Relaxed structures: Fm-3m K2SnCl6(110) on P-4m2 InGaP2(100) [zincblende (110)]

1 cell of K2SnCl6(110) on 3 of InGaP2(100), with [1-10] along [011]; the film is strained by +0.1% and −1.2% in the plane and +0.7% along its normal. The learned potential PET-MAD placed the film on the substrate, for up to three pairs of terminations. DFT then relaxed up to 6 Å on each side of the interface, with the rest of the substrate held and the rest of the film rigid, and the same atoms of each slab alone.

The interface (36 Cl, 18 Ga, 18 In, 12 K, 36 P and 6 Sn atoms), relaxed in r2SCAN+rVV10:
126
Lattice="3.9847 5.7092 0 -7.9693 5.7092 0 0 0 60.48" pbc="T T F"
P -0.005 1.449 7.528
P -3.989 7.159 7.528
P -0.005 7.159 7.528
Ga -1.996 2.497 8.222
Ga -5.981 8.206 8.222
Ga -1.996 8.206 8.222
In 0.002 0.016 9.665
In -3.983 5.725 9.665
In 0.002 5.725 9.665
P -1.992 4.179 9.839
P 1.992 4.179 9.839
P -1.992 9.888 9.839
P 0.002 1.523 11.748
P -3.983 7.232 11.748
P 0.002 7.232 11.748
Ga -1.99 2.837 11.813
Ga -5.975 8.547 11.813
Ga -1.99 8.547 11.813
In 0 0 13.771
P -1.992 4.161 13.771
P 1.992 4.161 13.771
In -3.985 5.709 13.771
In 0 5.709 13.771
P -1.992 9.87 13.771
P 0 1.548 15.764
Ga -1.992 2.855 15.764
Ga 1.992 2.855 15.764
P -3.985 7.257 15.764
P 0 7.257 15.764
Ga -1.992 8.564 15.764
In 0 0 17.756
P -1.992 4.161 17.756
P 1.992 4.161 17.756
In -3.985 5.709 17.756
In 0 5.709 17.756
P -1.992 9.87 17.756
P 0 1.548 19.748
Ga -1.992 2.855 19.748
Ga 1.992 2.855 19.748
P -3.985 7.257 19.748
P 0 7.257 19.748
Ga -1.992 8.564 19.748
In 0 0 21.741
P -1.992 4.161 21.741
P 1.992 4.161 21.741
In -3.985 5.709 21.741
In 0 5.709 21.741
P -1.992 9.87 21.741
P 0 1.548 23.733
Ga -1.992 2.855 23.733
Ga 1.992 2.855 23.733
P -3.985 7.257 23.733
P 0 7.257 23.733
Ga -1.992 8.564 23.733
P 1.987 4.134 25.748
P -2.011 4.15 25.716
In -3.998 5.726 25.738
In -0.008 5.698 25.721
P -1.989 9.845 25.729
In -3.981 11.396 25.698
P -0.007 1.557 27.699
Ga -2.002 2.84 27.706
P -0.022 7.246 27.737
Ga 1.982 2.876 27.804
P -3.987 7.266 27.78
Ga -1.998 8.588 27.77
In -4.035 11.053 29.266
In -3.972 5.331 29.378
In -0.045 5.393 29.428
P -1.99 3.89 29.789
P -2.039 9.734 29.835
P 1.959 3.99 29.912
Cl -0.584 7.265 31.639
Cl -3.565 5.449 32.373
K -2.055 2.643 33.133
Cl -3.593 8.736 33.147
Sn -2.044 6.943 33.603
Cl -0.531 5.099 34.152
K -6.013 5.512 34.172
Cl -0.66 8.451 34.958
Cl 2.837 5.648 35.444
Cl 1.082 2.564 35.503
Cl -3.27 6.324 35.651
Cl -2.061 2.813 37.148
Sn -0.161 1.325 37.202
K -0.274 5.708 37.248
Cl -6.226 5.502 37.357
K -4.267 8.617 37.449
Cl 0.787 2.751 38.949
Cl 2.792 5.645 38.948
Cl -3.186 5.646 39.016
Cl -1.202 8.458 39.014
K -2.188 2.772 40.742
K -6.186 5.625 40.741
Cl -0.216 5.638 40.742
Sn -2.195 7.053 40.741
Cl -4.171 8.47 40.739
Cl 0.791 2.748 42.532
Cl -3.185 5.645 42.466
Cl 2.791 5.646 42.534
Cl -1.205 8.461 42.467
Sn -0.202 1.343 44.259
Cl -2.179 2.761 44.257
Cl -6.194 5.638 44.26
K -0.21 5.625 44.259
K -4.181 8.482 44.26
Cl 0.787 2.751 45.985
Cl 2.792 5.645 45.984
Cl -3.186 5.646 46.052
Cl -1.202 8.458 46.05
K -2.168 2.759 47.782
K -6.211 5.639 47.785
Cl -0.209 5.642 47.752
Sn -2.195 7.053 47.769
Cl -4.178 8.465 47.75
Cl 0.76 2.713 49.534
Cl -3.168 5.66 49.524
Cl 2.822 5.673 49.536
Cl -1.22 8.447 49.522
K -0.027 5.47 51.043
K -4.369 8.635 51.053
Cl -2.193 2.749 51.27
Cl -6.178 5.642 51.281
Sn -0.202 1.341 51.366
Cl 0.826 2.809 52.971
Cl 2.745 5.593 52.973

The strained slab of Fm-3m K2SnCl6(110) alone (36 Cl, 12 K and 6 Sn atoms), relaxed in r2SCAN+rVV10:
54
Lattice="3.9847 5.7092 0 -7.9693 5.7092 0 0 0 34.56" pbc="T T F"
Cl -3.268 5.568 6.822
Cl -1.198 8.517 6.821
Sn -2.228 7.04 8.416
Cl -0.232 5.64 8.523
Cl -4.224 8.44 8.534
K -2.423 2.924 8.735
K -6.02 5.451 8.742
Cl 0.736 2.734 10.26
Cl 2.776 5.644 10.258
Cl -3.183 5.661 10.254
Cl -1.269 8.418 10.252
Sn -0.236 1.334 12.005
Cl -2.225 2.738 12.027
Cl -6.217 5.637 12.026
K -0.268 5.63 11.986
K -4.191 8.454 11.986
Cl 0.754 2.741 13.729
Cl 2.759 5.634 13.728
Cl -3.219 5.635 13.796
Cl -1.235 8.447 13.794
K -2.222 2.761 15.522
K -6.22 5.614 15.521
Cl -0.25 5.627 15.522
Sn -2.228 7.042 15.521
Cl -4.204 8.459 15.519
Cl -3.218 5.634 17.246
Cl -1.238 8.45 17.247
Cl 0.757 2.737 17.312
Cl 2.758 5.635 17.314
Sn -0.236 1.333 19.039
Cl -2.212 2.75 19.037
Cl -6.227 5.627 19.04
K -0.243 5.614 19.039
K -4.214 8.471 19.04
Cl 0.754 2.741 20.765
Cl -3.219 5.635 20.832
Cl 2.759 5.634 20.764
Cl -1.235 8.447 20.83
Cl -0.243 5.631 22.532
Sn -2.228 7.042 22.549
Cl -4.211 8.454 22.53
K -2.201 2.748 22.562
K -6.245 5.628 22.566
Cl 0.727 2.702 24.314
Cl -3.201 5.649 24.304
Cl 2.789 5.663 24.316
Cl -1.253 8.436 24.302
K -0.06 5.46 25.823
K -4.403 8.624 25.833
Cl -2.227 2.738 26.05
Sn -0.235 1.33 26.146
Cl -6.211 5.631 26.061
Cl 0.793 2.798 27.751
Cl 2.712 5.582 27.753

The interface (36 Cl, 18 Ga, 18 In, 12 K, 36 P and 6 Sn atoms), relaxed in r2SCAN+rVV10:
126
Lattice="3.9847 5.7092 0 -7.9693 5.7092 0 0 0 60.48" pbc="T T F"
P -1.998 3.951 7.492
P 1.987 3.951 7.492
P -1.998 9.66 7.492
In -3.991 5.305 8.059
In -0.006 5.305 8.059
In -3.991 11.014 8.059
P 0.001 1.534 9.632
Ga -1.99 2.845 9.602
P -3.984 7.243 9.632
P 0.001 7.243 9.632
Ga -5.975 8.554 9.602
Ga -1.99 8.554 9.602
P -1.993 4.134 11.631
P 1.992 4.134 11.631
P -1.993 9.843 11.631
In -3.984 5.697 11.664
In 0.001 5.697 11.664
In -3.984 11.406 11.664
P 0 1.548 13.633
Ga -1.992 2.855 13.633
Ga 1.992 2.855 13.633
P -3.985 7.257 13.633
P 0 7.257 13.633
Ga -1.992 8.564 13.633
In 0 0 15.625
P -1.992 4.161 15.625
P 1.992 4.161 15.625
In -3.985 5.709 15.625
In 0 5.709 15.625
P -1.992 9.87 15.625
P 0 1.548 17.617
Ga -1.992 2.855 17.617
Ga 1.992 2.855 17.617
P -3.985 7.257 17.617
P 0 7.257 17.617
Ga -1.992 8.564 17.617
In 0 0 19.61
P -1.992 4.161 19.61
P 1.992 4.161 19.61
In -3.985 5.709 19.61
In 0 5.709 19.61
P -1.992 9.87 19.61
P 0 1.548 21.602
Ga -1.992 2.855 21.602
Ga 1.992 2.855 21.602
P -3.985 7.257 21.602
P 0 7.257 21.602
Ga -1.992 8.564 21.602
In 0 0 23.594
P -1.992 4.161 23.594
P 1.992 4.161 23.594
In -3.985 5.709 23.594
In 0 5.709 23.594
P -1.992 9.87 23.594
Ga -1.982 2.819 25.529
P 0.004 1.507 25.627
Ga 1.98 2.849 25.574
P -4 7.245 25.598
P 0.002 7.225 25.641
Ga -1.999 8.546 25.555
P -1.99 4.215 27.452
P -2.011 9.88 27.534
P 1.996 4.135 27.588
In -3.998 5.717 27.634
In 0.031 5.715 27.728
In 3.956 5.721 27.713
Ga -2.018 2.545 29.044
Ga -2.02 8.166 29.124
Ga -5.942 8.224 29.317
P -0.085 1.491 29.79
P -3.943 7.026 29.785
P 0.016 7.207 29.841
Cl 2.484 3.856 31.493
Cl -6.393 6.178 32.423
K 2.252 6.66 32.823
Cl -3.307 7.332 33.395
Sn -5.581 8.135 33.584
Cl 0.127 3.293 33.86
K -5.571 4.01 34.33
Cl -4.769 10.084 34.842
Cl -0.401 6.729 35.481
Cl -2.644 4.008 35.573
Cl -5.85 6.935 35.721
K 0.634 3.819 37.147
Cl -1.393 1.099 37.207
Sn 0.564 8.111 37.249
Cl -1.513 9.419 37.403
K -3.3 6.608 37.489
Cl -2.421 3.789 38.991
Cl -0.416 6.683 38.989
Cl -6.394 6.684 39.057
Cl -4.41 9.495 39.056
Cl 0.59 3.799 40.78
Cl -3.425 6.676 40.784
K 2.559 6.663 40.782
Sn -5.403 8.091 40.783
K -1.412 9.519 40.783
Cl -6.393 6.683 42.507
Cl -4.413 9.499 42.509
Cl -2.418 3.786 42.574
Cl -0.417 6.684 42.575
K 0.58 3.81 44.301
K -3.418 6.663 44.3
Cl 2.552 6.675 44.302
Sn 0.574 8.091 44.301
Cl -1.402 9.508 44.298
Cl -2.421 3.789 46.026
Cl -0.416 6.683 46.025
Cl -6.394 6.684 46.093
Cl -4.41 9.495 46.092
Cl 0.583 3.794 47.792
Cl -3.417 6.68 47.794
K 2.534 6.677 47.827
Sn -5.403 8.091 47.811
K -1.391 9.506 47.824
Cl -2.448 3.751 49.575
Cl -6.376 6.698 49.565
Cl -0.386 6.711 49.578
Cl -4.428 9.485 49.563
K 0.392 3.964 51.095
K -3.235 6.508 51.085
Cl 2.568 6.68 51.322
Cl -1.417 9.496 51.311
Sn 0.575 8.088 51.408
Cl -2.382 3.847 53.012
Cl -0.463 6.631 53.015
